Relaxed surfaces of ZrMnSi2 (Immm)

Miller indices refer to the conventional cell with roughly a = 5.1 Å, b = 7.8 Å, c = 17.1 Å. A slab's termination, or an adsorbate's site, needn't be the most stable one. Unless it was free, the lattice is the bulk crystal's, which may come from another functional.

A (101) slab (36 Mn, 72 Si and 36 Zr atoms), relaxed in PBEsol:
144
Lattice="7.8239 0 0 0 17.8024 0 0 0 29.6571" pbc="T T F"
Mn 1.863 12.523 7.613
Mn 5.961 12.523 7.613
Zr 1.792 0.797 8.089
Zr 6.032 0.797 8.089
Zr 2.036 9.606 8.054
Zr 5.788 9.606 8.054
Si 3.912 7.813 8.636
Si 0 11.326 8.649
Si 3.912 11.557 8.581
Si 0 2.689 8.683
Si 0 16.772 8.669
Si 3.912 2.322 8.837
Si 0 7.96 8.818
Si 3.912 16.947 8.848
Zr 0 14.012 9.224
Si 2.71 14.19 9.212
Si 5.114 14.19 9.212
Zr 3.912 5.07 9.312
Si 1.183 5.226 9.352
Si 6.641 5.226 9.352
Mn 1.953 3.023 9.877
Mn 5.871 3.023 9.877
Mn 1.965 7.436 9.893
Mn 5.859 7.436 9.893
Mn 1.955 16.408 9.917
Mn 5.869 16.408 9.917
Mn 1.967 11.875 9.951
Mn 5.857 11.875 9.951
Si 1.187 9.674 10.638
Zr 3.912 9.743 10.649
Si 6.637 9.674 10.638
Si 2.711 0.813 10.662
Si 5.113 0.813 10.662
Zr 0 0.853 10.703
Si 0 6.999 11.137
Si 3.912 7.051 11.151
Si 0 15.973 11.16
Si 3.912 15.951 11.161
Si 0 3.46 11.33
Si 0 12.141 11.324
Si 3.912 12.339 11.328
Si 3.912 3.248 11.37
Zr 1.884 14.066 11.893
Zr 5.94 14.066 11.893
Zr 2.049 5.152 11.956
Zr 5.775 5.152 11.956
Mn 1.951 2.282 12.39
Mn 5.872 2.282 12.39
Mn 1.955 11.159 12.391
Mn 5.869 11.159 12.391
Zr 2.028 8.246 12.838
Zr 5.796 8.246 12.838
Zr 1.883 17.159 12.858
Zr 5.941 17.159 12.858
Si 3.912 1.102 13.386
Si 0 9.983 13.418
Si 3.912 10.188 13.432
Si 0 1.295 13.453
Si 0 6.348 13.596
Si 3.912 6.355 13.595
Si 3.912 15.249 13.594
Si 0 15.252 13.583
Zr 3.912 3.669 14.144
Zr 0 12.572 14.121
Si 2.736 12.647 14.15
Si 5.088 12.647 14.15
Si 1.175 3.74 14.172
Si 6.649 3.74 14.172
Mn 1.962 1.53 14.831
Mn 5.862 1.53 14.831
Mn 1.939 5.98 14.829
Mn 5.885 5.98 14.829
Mn 1.962 10.43 14.826
Mn 5.862 10.43 14.826
Mn 1.968 14.881 14.829
Mn 5.856 14.881 14.829
Si 1.175 8.22 15.485
Si 6.649 8.22 15.485
Zr 3.912 8.29 15.513
Si 2.736 17.115 15.507
Si 5.088 17.115 15.507
Zr 0 17.19 15.536
Si 0 5.612 16.061
Si 3.912 5.604 16.062
Si 0 14.51 16.074
Si 3.912 14.513 16.063
Si 3.912 1.772 16.226
Si 0 1.977 16.239
Si 0 10.664 16.204
Si 3.912 10.858 16.271
Zr 2.028 3.714 16.819
Zr 5.796 3.714 16.819
Zr 1.883 12.604 16.799
Zr 5.941 12.604 16.799
Mn 1.955 0.801 17.266
Mn 5.869 0.801 17.266
Mn 1.952 9.678 17.267
Mn 5.872 9.678 17.267
Zr 2.049 6.808 17.701
Zr 5.775 6.808 17.701
Zr 1.884 15.696 17.764
Zr 5.94 15.696 17.764
Si 0 8.5 18.327
Si 3.912 8.711 18.287
Si 3.912 17.424 18.329
Si 0 17.621 18.333
Si 3.912 4.909 18.506
Si 0 4.961 18.521
Si 0 13.789 18.498
Si 3.912 13.811 18.496
Zr 3.912 2.217 19.009
Si 1.187 2.286 19.019
Si 6.637 2.286 19.019
Zr 0 11.107 18.955
Si 2.711 11.147 18.995
Si 5.113 11.147 18.995
Mn 1.967 0.085 19.706
Mn 5.857 0.085 19.706
Mn 1.955 13.354 19.74
Mn 5.869 13.354 19.74
Mn 1.965 4.524 19.764
Mn 5.859 4.524 19.764
Mn 1.953 8.937 19.78
Mn 5.871 8.937 19.78
Si 1.183 6.734 20.305
Si 6.641 6.734 20.305
Zr 3.912 6.89 20.346
Si 2.71 15.573 20.445
Si 5.114 15.573 20.445
Zr 0 15.75 20.433
Si 0 4 20.839
Si 3.912 9.638 20.819
Si 3.912 12.814 20.809
Si 0 0.634 21.007
Si 3.912 4.147 21.021
Si 0 9.269 20.974
Si 0 12.991 20.989
Si 3.912 0.403 21.077
Zr 2.036 2.354 21.603
Zr 5.788 2.354 21.603
Zr 1.791 11.162 21.568
Zr 6.033 11.162 21.568
Mn 1.863 17.24 22.044
Mn 5.961 17.24 22.044

A (101) slab (36 Mn, 72 Si and 36 Zr atoms), relaxed in PBEsol with the first 56 atoms held:
144
Lattice="7.8239 0 0 0 17.8024 0 0 0 29.1944" pbc="T T F"
Zr 2.035 6.623 11.923
Zr 5.789 6.623 11.923
Zr 1.877 15.524 11.923
Zr 5.947 15.524 11.923
Mn 1.956 3.72 12.386
Mn 5.868 3.72 12.386
Mn 1.956 12.621 12.386
Mn 5.868 12.621 12.386
Zr 1.877 0.817 12.848
Zr 5.947 0.817 12.848
Zr 2.035 9.719 12.848
Zr 5.789 9.719 12.848
Si 3.912 2.554 13.368
Si 0 2.749 13.426
Si 0 11.456 13.368
Si 3.912 11.65 13.426
Si 0 7.81 13.592
Si 3.912 7.81 13.593
Si 0 16.711 13.593
Si 3.912 16.711 13.592
Zr 3.912 5.126 14.136
Zr 0 14.027 14.136
Si 1.177 5.205 14.16
Si 6.647 5.205 14.16
Si 2.735 14.106 14.16
Si 5.089 14.106 14.16
Mn 1.956 2.99 14.829
Mn 5.868 2.99 14.829
Mn 1.944 7.441 14.829
Mn 5.88 7.441 14.829
Mn 1.956 11.891 14.829
Mn 5.868 11.891 14.829
Mn 1.968 16.342 14.829
Mn 5.856 16.342 14.829
Si 2.735 0.775 15.497
Si 5.089 0.775 15.497
Zr 0 0.854 15.521
Si 1.177 9.676 15.497
Si 6.647 9.676 15.497
Zr 3.912 9.756 15.521
Si 0 7.071 16.065
Si 3.912 7.071 16.065
Si 0 15.972 16.065
Si 3.912 15.972 16.065
Si 3.912 3.231 16.231
Si 0 12.132 16.231
Si 0 3.425 16.289
Si 3.912 12.327 16.289
Zr 2.035 5.162 16.809
Zr 5.789 5.162 16.809
Zr 1.877 14.064 16.809
Zr 5.947 14.064 16.809
Mn 1.956 2.26 17.271
Mn 5.868 2.26 17.271
Mn 1.956 11.161 17.271
Mn 5.868 11.161 17.271
Mn 2.053 5.078 7.617
Mn 5.771 5.078 7.617
Mn 1.859 13.979 7.617
Mn 5.965 13.979 7.617
Zr 1.883 2.163 8.062
Zr 5.941 2.163 8.062
Zr 2.029 11.064 8.062
Zr 5.795 11.064 8.062
Si 0 4.11 8.579
Si 3.912 13.011 8.579
Si 0 0.395 8.663
Si 3.912 3.878 8.667
Si 3.912 9.296 8.663
Si 0 12.779 8.667
Si 3.912 0.502 8.826
Si 0 9.403 8.826
Zr 3.912 6.561 9.233
Si 1.202 6.732 9.23
Si 6.622 6.732 9.23
Zr 0 15.463 9.233
Si 2.71 15.633 9.23
Si 5.114 15.633 9.23
Mn 1.952 0.034 9.924
Mn 5.872 0.034 9.924
Mn 1.96 8.935 9.924
Mn 5.864 8.935 9.924
Mn 1.941 4.434 9.956
Mn 5.882 4.434 9.956
Mn 1.971 13.336 9.956
Mn 5.853 13.336 9.956
Si 2.727 2.243 10.647
Si 5.097 2.243 10.647
Si 1.185 11.144 10.647
Si 6.639 11.144 10.647
Zr 0 2.319 10.659
Zr 3.912 11.22 10.659
Si 0 8.5 11.167
Si 3.912 8.528 11.159
Si 0 17.429 11.159
Si 3.912 17.402 11.167
Si 3.912 4.703 11.334
Si 0 4.912 11.337
Si 0 13.604 11.334
Si 3.912 13.813 11.337
Zr 2.048 8.272 17.709
Zr 5.776 8.272 17.709
Zr 1.864 17.173 17.709
Zr 5.96 17.173 17.709
Si 3.912 1.082 18.331
Si 0 1.28 18.293
Si 0 9.983 18.331
Si 3.912 10.181 18.293
Si 0 6.424 18.526
Si 3.912 6.371 18.501
Si 0 15.272 18.501
Si 3.912 15.325 18.526
Si 1.201 3.727 19.01
Zr 3.912 3.692 18.977
Si 6.623 3.727 19.01
Zr 0 12.593 18.977
Si 2.711 12.628 19.01
Si 5.113 12.628 19.01
Mn 1.959 1.507 19.785
Mn 5.865 1.507 19.785
Mn 1.962 5.96 19.765
Mn 5.862 5.96 19.765
Mn 1.953 10.408 19.785
Mn 5.871 10.408 19.785
Mn 1.95 14.862 19.765
Mn 5.874 14.862 19.765
Si 1.185 8.188 20.312
Si 6.639 8.188 20.312
Zr 3.912 8.345 20.347
Si 2.727 17.089 20.312
Si 5.097 17.089 20.312
Zr 0 17.246 20.347
Si 0 2.196 20.834
Si 0 5.377 20.824
Si 3.912 11.098 20.834
Si 3.912 14.279 20.824
Si 3.912 1.842 20.983
Si 3.912 5.584 21.016
Si 0 10.744 20.983
Si 0 14.486 21.016
Zr 2.119 3.739 21.58
Zr 5.705 3.739 21.58
Zr 1.793 12.641 21.58
Zr 6.031 12.641 21.58

A (001) slab (12 Mn, 24 Si and 12 Zr atoms, net moment 1.6 μB), relaxed in PBEsol with the first 22 atoms held:
48
Lattice="5.0994 0 0 0 7.8239 0 0 0 31.0442" pbc="T T F"
Si 1.259 0 12.6
Si 3.84 0 12.6
Mn 2.55 1.944 12.6
Si 1.26 3.912 12.6
Si 3.84 3.912 12.6
Mn 2.55 5.88 12.6
Zr 0 2.035 14.215
Zr 0 5.789 14.215
Si 2.55 1.177 14.933
Si 2.55 6.647 14.933
Zr 2.55 3.912 15.016
Si 0 0 16.028
Si 0 3.912 16.231
Mn 1.275 1.956 16.864
Mn 3.825 1.956 16.864
Mn 1.275 5.868 16.864
Mn 3.825 5.868 16.864
Si 2.55 0 17.497
Si 2.55 3.912 17.7
Zr 0 0 18.712
Si 0 2.735 18.794
Si 0 5.089 18.794
Si 2.55 3.912 7.604
Si 2.55 0 7.986
Si 0 0 8.438
Mn 1.305 1.98 8.434
Mn 3.794 1.98 8.434
Mn 1.305 5.844 8.434
Mn 3.794 5.844 8.434
Si 0 3.912 8.717
Zr 2.55 3.912 10.247
Si 2.55 1.181 10.323
Si 2.55 6.643 10.323
Zr 0 2.042 10.928
Zr 0 5.782 10.928
Zr 2.55 1.893 19.528
Zr 2.55 5.931 19.528
Mn 0 1.965 21.087
Mn 0 5.859 21.087
Si 1.295 0 21.162
Si 3.804 0 21.162
Si 1.308 3.912 21.227
Si 3.791 3.912 21.227
Zr 2.55 1.848 22.752
Zr 2.55 5.976 22.752
Si 0 2.695 23.437
Si 0 5.129 23.437
Zr 0 0 23.512

A (103) slab (36 Mn, 72 Si and 36 Zr atoms), relaxed in PBEsol with the first 48 atoms held:
144
Lattice="7.8239 0 0 0 22.9119 0 0 0 25.7912" pbc="T T F"
Si 1.177 2.979 11.296
Si 6.647 2.979 11.296
Si 2.735 14.435 11.296
Si 5.089 14.435 11.296
Zr 3.912 3.04 11.351
Zr 0 14.496 11.351
Mn 1.956 5.267 11.636
Mn 5.868 5.267 11.636
Mn 1.956 16.723 11.636
Mn 5.868 16.723 11.636
Zr 0 7.494 11.921
Zr 3.912 18.95 11.921
Si 2.735 7.555 11.976
Si 5.089 7.555 11.976
Si 1.177 19.011 11.976
Si 6.647 19.011 11.976
Si 0 10.154 12.574
Si 3.912 10.154 12.573
Si 0 21.61 12.573
Si 3.912 21.61 12.574
Zr 2.035 0.742 12.715
Zr 5.789 0.742 12.715
Zr 1.877 12.198 12.715
Zr 5.947 12.198 12.715
Si 0 4.887 13.008
Si 3.912 16.343 13.008
Si 3.912 5.038 13.143
Si 0 16.494 13.143
Mn 1.956 3.565 13.534
Mn 5.868 3.565 13.534
Mn 1.968 9.293 13.534
Mn 5.856 9.293 13.534
Mn 1.956 15.021 13.534
Mn 5.868 15.021 13.534
Mn 1.944 20.749 13.534
Mn 5.88 20.749 13.534
Si 0 2.091 13.925
Si 3.912 13.547 13.925
Si 3.912 2.242 14.061
Si 0 13.698 14.061
Zr 1.877 6.388 14.354
Zr 5.947 6.388 14.354
Zr 2.035 17.844 14.354
Zr 5.789 17.844 14.354
Si 0 8.431 14.495
Si 3.912 8.431 14.495
Si 0 19.887 14.495
Si 3.912 19.887 14.495
Si 1.218 6.456 7.525
Si 6.606 6.456 7.525
Si 2.694 17.911 7.525
Si 5.13 17.911 7.525
Zr 3.912 6.471 7.624
Zr 0 17.927 7.624
Mn 2.027 8.709 7.934
Mn 5.797 8.709 7.934
Mn 1.885 20.165 7.934
Mn 5.939 20.165 7.934
Zr 0 10.826 8.168
Si 2.718 11.025 8.227
Si 5.106 11.025 8.227
Zr 3.912 22.281 8.168
Si 1.194 22.481 8.227
Si 6.63 22.481 8.227
Si 3.912 2.143 8.753
Si 0 13.599 8.753
Zr 2.066 4.135 8.903
Zr 5.758 4.135 8.903
Zr 1.846 15.591 8.903
Zr 5.978 15.591 8.903
Si 0 2.221 9.01
Si 3.912 13.676 9.01
Si 0 8.242 9.198
Si 3.912 19.698 9.198
Si 3.912 8.399 9.439
Si 0 19.855 9.439
Mn 1.966 1.245 9.706
Mn 5.857 1.245 9.706
Mn 1.946 12.701 9.706
Mn 5.878 12.701 9.706
Mn 1.955 6.985 9.79
Mn 5.869 6.985 9.79
Mn 1.957 18.441 9.79
Mn 5.867 18.441 9.79
Si 0 5.523 10.058
Si 3.912 16.979 10.058
Si 3.912 5.626 10.239
Si 0 17.082 10.239
Si 0 0.331 10.639
Zr 1.849 9.786 10.588
Zr 5.975 9.786 10.588
Si 3.912 11.787 10.639
Zr 2.063 21.242 10.588
Zr 5.761 21.242 10.588
Si 3.912 0.39 10.675
Si 0 11.846 10.675
Si 2.727 11.033 15.053
Si 5.097 11.033 15.053
Zr 0 11.144 15.101
Si 1.185 22.489 15.053
Si 6.639 22.489 15.053
Zr 3.912 22.6 15.101
Mn 1.949 1.853 15.435
Mn 5.874 1.853 15.435
Mn 1.963 13.309 15.435
Mn 5.861 13.309 15.435
Zr 0 4.111 15.678
Si 2.729 4.113 15.685
Si 5.095 4.113 15.685
Si 1.183 15.569 15.685
Zr 3.912 15.567 15.678
Si 6.641 15.569 15.685
Zr 1.854 8.826 16.547
Zr 5.97 8.826 16.547
Zr 2.058 20.282 16.547
Zr 5.766 20.282 16.547
Si 0 6.837 16.588
Si 3.912 6.925 16.597
Si 3.912 18.293 16.588
Si 0 18.38 16.597
Si 0 1.561 16.898
Si 3.912 13.017 16.898
Si 3.912 1.655 17.029
Si 0 13.111 17.029
Mn 1.951 5.743 17.132
Mn 5.873 5.743 17.132
Mn 1.961 17.199 17.132
Mn 5.863 17.199 17.132
Mn 1.969 0.208 17.248
Mn 5.855 0.208 17.248
Mn 1.943 11.664 17.248
Mn 5.881 11.664 17.248
Si 3.912 10.471 17.357
Si 0 21.927 17.357
Si 0 10.477 17.739
Si 3.912 21.933 17.739
Si 3.912 4.906 17.995
Si 0 16.362 17.995
Zr 1.857 3.141 18.08
Zr 5.967 3.141 18.08
Zr 2.055 14.597 18.08
Zr 5.769 14.597 18.08
Si 0 5.074 18.277
Si 3.912 16.53 18.277

A (110) slab (36 Mn, 72 Si and 36 Zr atoms), relaxed in PBEsol:
144
Lattice="9.339 0 0 0 17.0564 0 0 0 27.8163" pbc="T T F"
Si 3.206 12.288 7.558
Mn 0.86 12.777 7.584
Mn 5.53 12.808 7.584
Si 7.875 13.296 7.558
Si 8.835 10.902 8.177
Si 4.166 14.683 8.177
Si 4 2.272 8.261
Si 8.669 6.256 8.261
Si 2.612 8.539 8.372
Si 7.281 17.046 8.372
Si 2.481 0.141 8.57
Si 7.15 8.387 8.57
Mn 0.119 8.547 8.59
Zr 4.848 10.184 8.555
Zr 0.179 15.401 8.555
Mn 4.788 17.038 8.59
Zr 0.13 1.556 8.692
Zr 4.8 6.972 8.692
Zr 6.482 2.382 9.544
Zr 1.812 6.146 9.544
Si 1.941 3.47 9.601
Mn 8.893 4.246 9.565
Mn 4.224 4.282 9.565
Si 6.61 5.058 9.601
Zr 1.875 10.913 9.557
Si 6.638 11.972 9.593
Si 1.969 13.613 9.593
Zr 6.544 14.672 9.557
Mn 4.272 12.778 9.696
Mn 8.941 12.807 9.696
Si 5.859 0.005 10.684
Mn 8.217 0.026 10.657
Si 1.189 8.523 10.684
Mn 3.548 8.502 10.657
Si 5.88 8.595 10.718
Si 1.21 16.99 10.718
Zr 3.556 1.6 10.849
Zr 8.225 6.928 10.849
Zr 8.246 10.14 10.752
Zr 3.576 15.445 10.752
Si 8.771 2.372 11.135
Si 4.102 6.156 11.135
Si 4.16 10.854 11.121
Si 8.829 14.73 11.121
Si 5.166 3.644 11.736
Si 0.497 4.884 11.736
Mn 2.823 4.24 11.754
Mn 7.492 4.288 11.754
Si 0.502 12.154 11.788
Mn 2.821 12.792 11.78
Mn 7.491 12.793 11.78
Si 5.171 13.431 11.788
Si 1.44 2.34 12.424
Si 6.109 6.188 12.424
Si 6.141 10.862 12.422
Si 1.472 14.723 12.422
Si 9.12 0.021 12.84
Zr 6.711 1.619 12.78
Zr 2.042 6.909 12.78
Si 4.451 8.508 12.84
Si 9.148 8.539 12.834
Zr 2.078 10.136 12.783
Zr 6.747 15.448 12.783
Si 4.479 17.046 12.834
Mn 2.11 0 12.854
Mn 6.78 8.528 12.854
Zr 3.769 2.426 13.903
Si 8.431 3.427 13.901
Mn 1.431 4.27 13.894
Mn 6.1 4.258 13.894
Si 3.762 5.102 13.901
Zr 8.438 6.102 13.903
Zr 8.441 10.955 13.913
Si 3.779 11.955 13.915
Mn 1.44 12.799 13.923
Mn 6.11 12.786 13.923
Si 8.448 13.63 13.915
Zr 3.771 14.63 13.913
Si 3.062 0.01 14.983
Mn 5.43 0 14.962
Zr 0.793 1.608 15.034
Zr 5.463 6.92 15.034
Mn 0.76 8.528 14.962
Si 3.09 8.548 14.976
Si 7.731 8.518 14.983
Zr 5.498 10.147 15.036
Zr 0.829 15.438 15.036
Si 7.759 17.036 14.976
Si 6.069 2.334 15.394
Si 1.399 6.194 15.394
Si 1.431 10.868 15.392
Si 6.101 14.717 15.392
Si 2.369 3.626 16.029
Mn 0.05 4.264 16.037
Mn 4.719 4.265 16.037
Si 7.039 4.902 16.029
Si 7.043 12.172 16.08
Mn 0.048 12.769 16.062
Mn 4.718 12.816 16.062
Si 2.374 13.412 16.08
Si 8.05 2.326 16.695
Si 3.381 6.202 16.695
Si 3.439 10.9 16.682
Si 8.108 14.685 16.682
Zr 8.654 10.128 16.967
Zr 3.984 15.456 16.967
Si 6.33 0.066 17.098
Zr 3.964 1.612 17.064
Zr 8.634 6.917 17.064
Si 1.66 8.462 17.098
Si 6.351 8.533 17.133
Si 1.682 17.052 17.133
Mn 3.993 8.554 17.16
Mn 8.662 17.03 17.16
Mn 7.938 4.25 18.12
Mn 3.269 4.278 18.12
Si 5.571 3.443 18.223
Si 0.902 5.085 18.223
Si 0.93 11.998 18.215
Si 5.6 13.586 18.215
Zr 0.996 2.385 18.259
Zr 5.666 6.144 18.259
Zr 5.728 10.91 18.272
Mn 3.317 12.775 18.252
Mn 7.986 12.81 18.252
Zr 1.059 14.675 18.272
Zr 2.741 10.084 19.124
Zr 7.41 15.5 19.124
Mn 2.752 0.019 19.227
Mn 7.422 8.509 19.227
Si 0.39 8.669 19.246
Si 5.06 16.915 19.246
Zr 7.362 1.656 19.261
Zr 2.692 6.872 19.261
Si 0.259 0.011 19.445
Si 4.929 8.518 19.445
Si 3.375 2.374 19.639
Si 8.044 6.155 19.639
Si 8.211 10.8 19.555
Si 3.541 14.784 19.555
Mn 2.01 4.249 20.233
Mn 6.68 4.28 20.233
Si 9.004 3.76 20.258
Si 4.334 4.768 20.258

A (100) slab (36 Mn, 72 Si and 36 Zr atoms), relaxed in PBEsol:
144
Lattice="7.8239 0 0 0 17.0564 0 0 0 30.3286" pbc="T T F"
Mn 1.834 4.29 7.639
Mn 5.99 4.29 7.639
Si 0 16.993 7.594
Si 0 8.661 7.674
Si 2.718 2.307 8.77
Si 5.106 2.307 8.77
Zr 0 2.37 8.757
Si 3.912 4.999 8.805
Zr 1.914 6.976 8.8
Zr 5.91 6.976 8.8
Zr 2.059 10.225 8.812
Zr 5.765 10.225 8.812
Zr 0 14.633 8.805
Mn 1.981 17.014 8.846
Mn 5.843 17.014 8.846
Si 3.912 12.197 8.946
Si 2.717 14.689 8.874
Si 5.107 14.689 8.874
Si 0 5.082 9.064
Si 0 11.916 9.241
Si 3.912 8.548 9.875
Mn 1.982 4.268 10.083
Mn 5.842 4.268 10.083
Si 0 8.624 10.052
Mn 1.962 12.778 10.057
Mn 5.862 12.778 10.057
Si 0 17.013 10.115
Si 3.912 16.985 10.122
Zr 1.875 1.608 11.333
Zr 5.949 1.608 11.333
Si 3.912 3.426 11.267
Si 0 3.624 11.299
Zr 3.912 6.132 11.299
Si 1.18 6.199 11.336
Si 6.643 6.199 11.336
Mn 1.958 8.535 11.276
Mn 5.866 8.535 11.276
Si 0 13.447 11.341
Si 3.912 13.613 11.274
Si 1.189 10.857 11.356
Zr 3.912 10.916 11.358
Si 6.635 10.857 11.356
Zr 1.877 15.436 11.396
Zr 5.947 15.436 11.396
Si 0 0.001 12.615
Si 3.912 0.007 12.623
Mn 1.956 4.262 12.609
Mn 5.867 4.262 12.609
Si 0 8.505 12.597
Si 3.912 8.518 12.597
Mn 1.958 12.785 12.619
Mn 5.866 12.785 12.619
Si 2.735 2.33 13.89
Si 5.089 2.33 13.89
Zr 0 2.415 13.882
Si 3.912 4.89 13.87
Si 0 5.091 13.906
Zr 2.038 6.909 13.872
Zr 5.786 6.909 13.872
Zr 2.031 10.134 13.887
Zr 5.793 10.134 13.887
Si 0 11.955 13.908
Si 3.912 12.155 13.896
Zr 0 14.634 13.907
Si 2.737 14.711 13.916
Si 5.087 14.711 13.916
Mn 1.971 17.048 13.902
Mn 5.853 17.048 13.902
Si 0 8.517 15.128
Si 3.912 8.524 15.134
Mn 1.96 4.257 15.162
Mn 5.864 4.257 15.162
Mn 1.952 12.785 15.166
Mn 5.872 12.785 15.166
Si 3.912 17.046 15.2
Si 0 17.053 15.194
Zr 1.881 1.606 16.442
Zr 5.942 1.606 16.442
Si 3.912 3.427 16.42
Si 0 3.627 16.432
Zr 3.912 6.106 16.421
Si 1.175 6.183 16.412
Si 6.648 6.183 16.412
Mn 1.941 8.52 16.426
Mn 5.883 8.52 16.426
Si 1.177 10.858 16.438
Zr 3.912 10.943 16.446
Si 6.647 10.858 16.438
Si 3.912 13.619 16.422
Si 0 13.418 16.458
Zr 1.874 15.437 16.456
Zr 5.95 15.437 16.456
Mn 1.954 4.256 17.709
Mn 5.869 4.256 17.709
Si 0 8.535 17.705
Si 3.912 8.529 17.713
Mn 1.956 12.791 17.719
Mn 5.868 12.791 17.719
Si 0 17.047 17.731
Si 3.912 17.032 17.731
Zr 2.035 6.907 18.932
Zr 5.789 6.907 18.932
Si 2.723 2.328 18.972
Si 5.101 2.328 18.972
Zr 0 2.387 18.97
Si 3.912 4.919 18.988
Zr 2.037 10.136 18.995
Zr 5.787 10.136 18.995
Si 3.912 12.152 19.029
Zr 0 14.66 19.029
Si 2.731 14.727 18.992
Si 5.092 14.727 18.992
Mn 1.954 0.007 19.052
Mn 5.87 0.007 19.052
Si 0 5.085 19.054
Si 0 11.955 19.061
Si 0 8.456 20.206
Si 3.912 8.485 20.213
Mn 1.93 12.796 20.245
Mn 5.894 12.796 20.245
Si 3.912 0.095 20.276
Mn 1.95 4.249 20.271
Mn 5.874 4.249 20.271
Si 0 0.02 20.453
Si 3.912 3.388 21.087
Si 3.912 13.61 21.265
Si 0 3.668 21.382
Zr 1.853 1.696 21.517
Zr 5.97 1.696 21.517
Zr 3.912 6.105 21.523
Si 1.195 6.161 21.454
Si 6.629 6.161 21.454
Mn 1.931 8.486 21.482
Mn 5.893 8.486 21.482
Si 0 13.528 21.523
Zr 1.998 15.504 21.528
Zr 5.826 15.504 21.528
Si 1.194 10.835 21.558
Si 6.63 10.835 21.558
Zr 3.912 10.898 21.571
Si 3.912 0.132 22.654
Si 3.912 8.465 22.734
Mn 2.078 12.818 22.689
Mn 5.746 12.818 22.689

A (112) slab (36 Mn, 72 Si and 36 Zr atoms), relaxed in PBEsol with the first 60 atoms held:
144
Lattice="9.339 0 0 -3.7702 19.0768 0 0 0 26.102" pbc="T T F"
Si 1.181 5.228 10.847
Mn 3.534 5.23 10.841
Si 5.867 5.239 10.823
Si -0.704 14.766 10.847
Mn 1.649 14.769 10.841
Si 3.982 14.778 10.823
Zr 1.885 7.872 10.963
Zr 0 17.41 10.963
Si 6.148 2.381 11.32
Si 4.263 11.919 11.32
Si 6.555 8.777 11.416
Si 4.67 18.315 11.416
Zr -1.079 6.658 11.598
Zr -2.964 16.197 11.598
Mn -0.45 9.524 11.79
Mn 4.22 9.524 11.79
Mn -2.335 19.063 11.79
Mn 2.335 19.063 11.79
Zr 2.065 2.852 11.983
Zr 0.18 12.39 11.983
Si 3.77 0.733 12.165
Si 1.885 10.271 12.165
Si 4.176 7.129 12.261
Si 2.291 16.668 12.261
Zr 8.44 1.638 12.618
Zr 6.555 11.176 12.618
Si -0.195 4.282 12.734
Mn 6.791 4.28 12.739
Si -2.08 13.821 12.734
Mn 4.906 13.818 12.739
Si 4.458 4.271 12.757
Si 2.573 13.809 12.757
Zr 2.065 5.74 13.43
Si 6.148 6.554 13.41
Si 0.493 8.002 13.417
Zr 0.18 15.279 13.43
Si 4.263 16.092 13.41
Si -1.392 17.54 13.417
Mn 2.828 8.567 13.7
Mn 7.497 8.567 13.7
Mn 0.943 18.106 13.7
Mn 5.612 18.106 13.7
Si 1.392 1.043 13.99
Zr 5.475 1.856 13.97
Si 5.162 9.133 13.983
Si -0.493 10.581 13.99
Zr 3.59 11.395 13.97
Si 3.277 18.671 13.983
Si 3.083 3.326 14.643
Si 1.198 12.864 14.643
Mn 0.749 3.317 14.661
Si 7.735 3.314 14.666
Mn -1.136 12.855 14.661
Si 5.85 12.853 14.666
Zr -0.899 5.959 14.782
Zr -2.784 15.497 14.782
Si 3.364 0.467 15.139
Si 1.479 10.006 15.139
Si 3.77 6.864 15.236
Si 1.885 16.402 15.236
Si -0.591 4.549 7.671
Si -2.476 14.087 7.671
Si 1.699 1.023 7.756
Si -0.187 10.561 7.756
Zr 1.637 8.556 7.91
Zr -0.248 18.095 7.91
Mn 4.068 1.898 8.023
Mn 8.793 2.119 8.004
Mn 2.183 11.437 8.023
Mn 6.908 11.657 8.004
Zr 4.917 4.691 8.312
Zr 3.032 14.229 8.312
Si 6.409 2.383 8.434
Si 6.883 9.256 8.445
Si 4.524 11.921 8.434
Si 4.997 18.794 8.445
Zr 1.823 3.558 8.773
Si 2.662 6.179 8.787
Si 7.236 6.204 8.846
Zr -0.062 13.097 8.773
Si 0.777 15.718 8.787
Si 5.351 15.743 8.846
Mn 0.247 6.281 9
Mn -1.638 15.819 9
Si 5.164 0.355 9.567
Zr 4.879 7.654 9.565
Si -0.451 8.495 9.571
Si 3.279 9.893 9.567
Zr 2.993 17.193 9.565
Si -2.336 18.033 9.571
Mn 2.827 0.957 9.937
Mn 7.478 0.973 9.934
Mn 0.941 10.495 9.937
Mn 5.593 10.511 9.934
Si 0.482 1.51 10.177
Si 4.119 2.952 10.213
Zr 8.203 3.768 10.207
Si -1.403 11.049 10.177
Si 2.234 12.49 10.213
Zr 6.318 13.306 10.207
Zr 5.514 4.74 15.39
Zr 3.629 14.278 15.39
Mn 1.436 7.61 15.582
Mn 6.105 7.584 15.595
Mn -0.449 17.148 15.582
Mn 4.22 17.122 15.595
Zr 8.633 0.927 15.801
Zr 6.748 10.465 15.801
Si -0.889 8.384 15.969
Si -2.774 17.922 15.969
Si 1.386 5.216 16.099
Si -0.5 14.755 16.099
Zr 3.756 9.246 16.476
Zr 1.871 18.785 16.476
Mn 4.004 2.382 16.586
Si 6.368 2.362 16.564
Si 1.666 2.477 16.633
Mn 2.119 11.92 16.586
Si 4.483 11.9 16.564
Si -0.219 12.016 16.633
Zr -0.751 3.846 17.219
Si 3.402 4.596 17.179
Zr -2.636 13.384 17.219
Si 1.517 14.134 17.179
Si 7.05 6.1 17.316
Si 5.165 15.639 17.316
Mn 4.696 6.571 17.458
Mn 0.078 6.709 17.457
Mn 2.811 16.109 17.458
Mn -1.807 16.248 17.457
Zr 2.655 0.085 17.747
Zr 0.77 9.623 17.747
Si 2.4 7.227 17.756
Si 6.016 8.537 17.779
Si 0.514 16.765 17.756
Si 4.131 18.076 17.779
Mn 7.411 1.234 18.398
Si 0.402 1.588 18.416
Mn 5.526 10.773 18.398
Si -1.483 11.126 18.416
Si 5.015 1.388 18.514
Zr 5.614 4.046 18.495
Si 3.13 10.926 18.514
Zr 3.729 13.585 18.495
